Relaxed crystal structures

MgCd7O8 (Cm), relaxed in HSE06:
{"group": "Cm", "cell": {"a": 11.296, "b": 7.158, "c": 8.382, "beta": 132.22}, "sites": [["Mg", "2a", 0, 0, 0], ["Cd", "2a", 0.0753, 0, 0.6699], ["Cd", "2a", 0.4968, 0, -0.0006], ["Cd", "2a", 0.5897, 0, 0.6682], ["Cd", "4b", 0.245, 0.2481, 0.4959], ["Cd", "4b", 0.33, 0.2482, 0.1611], ["O", "2a", 0.1778, 0, 1.0029], ["O", "2a", 0.2691, 0, 0.667], ["O", "2a", 0.6895, 0, -0.0022], ["O", "2a", 0.7959, 0, 0.6879], ["O", "4b", 0.0221, 0.2329, 0.1526], ["O", "4b", 0.4411, 0.2463, 0.4969]]}

MgCd7O8 (Cm), relaxed in HSEsol:
{"group": "Cm", "cell": {"a": 11.147, "b": 7.093, "c": 8.29, "beta": 132.09}, "sites": [["Mg", "2a", 0, 0, 0], ["Cd", "2a", 0.0752, 0, 0.6696], ["Cd", "2a", 0.4968, 0, -0.0003], ["Cd", "2a", 0.5892, 0, 0.6676], ["Cd", "4b", 0.2447, 0.2483, 0.4959], ["Cd", "4b", 0.3299, 0.248, 0.1608], ["O", "2a", 0.1787, 0, 0.0026], ["O", "2a", 0.2698, 0, 0.667], ["O", "2a", 0.69, 0, -0.0025], ["O", "2a", 0.7959, 0, 0.6871], ["O", "4b", 0.0228, 0.2335, 0.1531], ["O", "4b", 0.4413, 0.2464, 0.4965]]}

SrZn7O8 (Cm), relaxed in HSE06:
{"group": "Cm", "cell": {"a": 10.72, "b": 6.604, "c": 7.816, "beta": 132.01}, "sites": [["Sr", "2a", 0, 0, 0], ["Zn", "2a", 0.0978, 0, 0.6873], ["Zn", "2a", 0.5018, 0, 0.0327], ["Zn", "2a", 0.5717, 0, 0.6874], ["Zn", "4b", 0.2481, 0.2558, 0.519], ["Zn", "4b", 0.3446, 0.2514, 0.2019], ["O", "2a", 0.2269, 0, 1.0231], ["O", "2a", 0.287, 0, 0.6922], ["O", "2a", 0.6948, 0, 0.0293], ["O", "2a", 0.7341, 0, 0.6474], ["O", "4b", 0.031, 0.2662, 0.2097], ["O", "4b", 0.4411, 0.2584, 0.5299]]}

CaZn7O8 (Cm), relaxed in HSE06:
{"group": "Cm", "cell": {"a": 10.568, "b": 6.605, "c": 7.781, "beta": 132.42}, "sites": [["Ca", "2a", 0, 0, 0], ["Zn", "2a", 0.0936, 0, 0.6721], ["Zn", "2a", 0.5057, 0, 0.0128], ["Zn", "2a", 0.5767, 0, 0.6697], ["Zn", "4b", 0.2515, 0.2548, 0.5063], ["Zn", "4b", 0.3414, 0.2482, 0.1806], ["O", "2a", 0.2104, 0, 1.0051], ["O", "2a", 0.2843, 0, 0.6748], ["O", "2a", 0.6981, 0, 0.0104], ["O", "2a", 0.7524, 0, 0.6479], ["O", "4b", 0.0309, 0.2653, 0.1874], ["O", "4b", 0.4429, 0.2546, 0.5101]]}

CaCd7O8 (Fmm2), relaxed in HSE06:
{"group": "Fmm2", "cell": {"a": 7.754, "b": 9.508, "c": 13.404}, "sites": [["Ca", "4a", 0, 0, 0], ["Cd", "4a", 0, 0, 0.4986], ["Cd", "8b", 0.25, 0.25, 0.4157], ["Cd", "8c", 0, 0.2486, 0.667], ["Cd", "8d", 0.2484, 0, 0.2498], ["O", "4a", 0, 0, 0.1683], ["O", "4a", 0, 0, 0.6664], ["O", "8b", 0.25, 0.25, 0.2493], ["O", "8c", 0, 0.249, 0.9997], ["O", "8d", 0.2477, 0, 0.4155]]}

CdZn7O8 (Cm), relaxed in HSE06:
{"group": "Cm", "cell": {"a": 10.584, "b": 6.579, "c": 7.773, "beta": 132.71}, "sites": [["Cd", "2a", 0, 0, 0], ["Zn", "2a", 0.088, 0, 0.6685], ["Zn", "2a", 0.5009, 0, 0.0075], ["Zn", "2a", 0.5764, 0, 0.6698], ["Zn", "4b", 0.2507, 0.2523, 0.5061], ["Zn", "4b", 0.3367, 0.2509, 0.1768], ["O", "2a", 0.2063, 0, 0.0033], ["O", "2a", 0.2786, 0, 0.672], ["O", "2a", 0.692, 0, 0.0073], ["O", "2a", 0.753, 0, 0.6496], ["O", "4b", 0.0268, 0.2641, 0.1845], ["O", "4b", 0.4397, 0.2533, 0.5073]]}
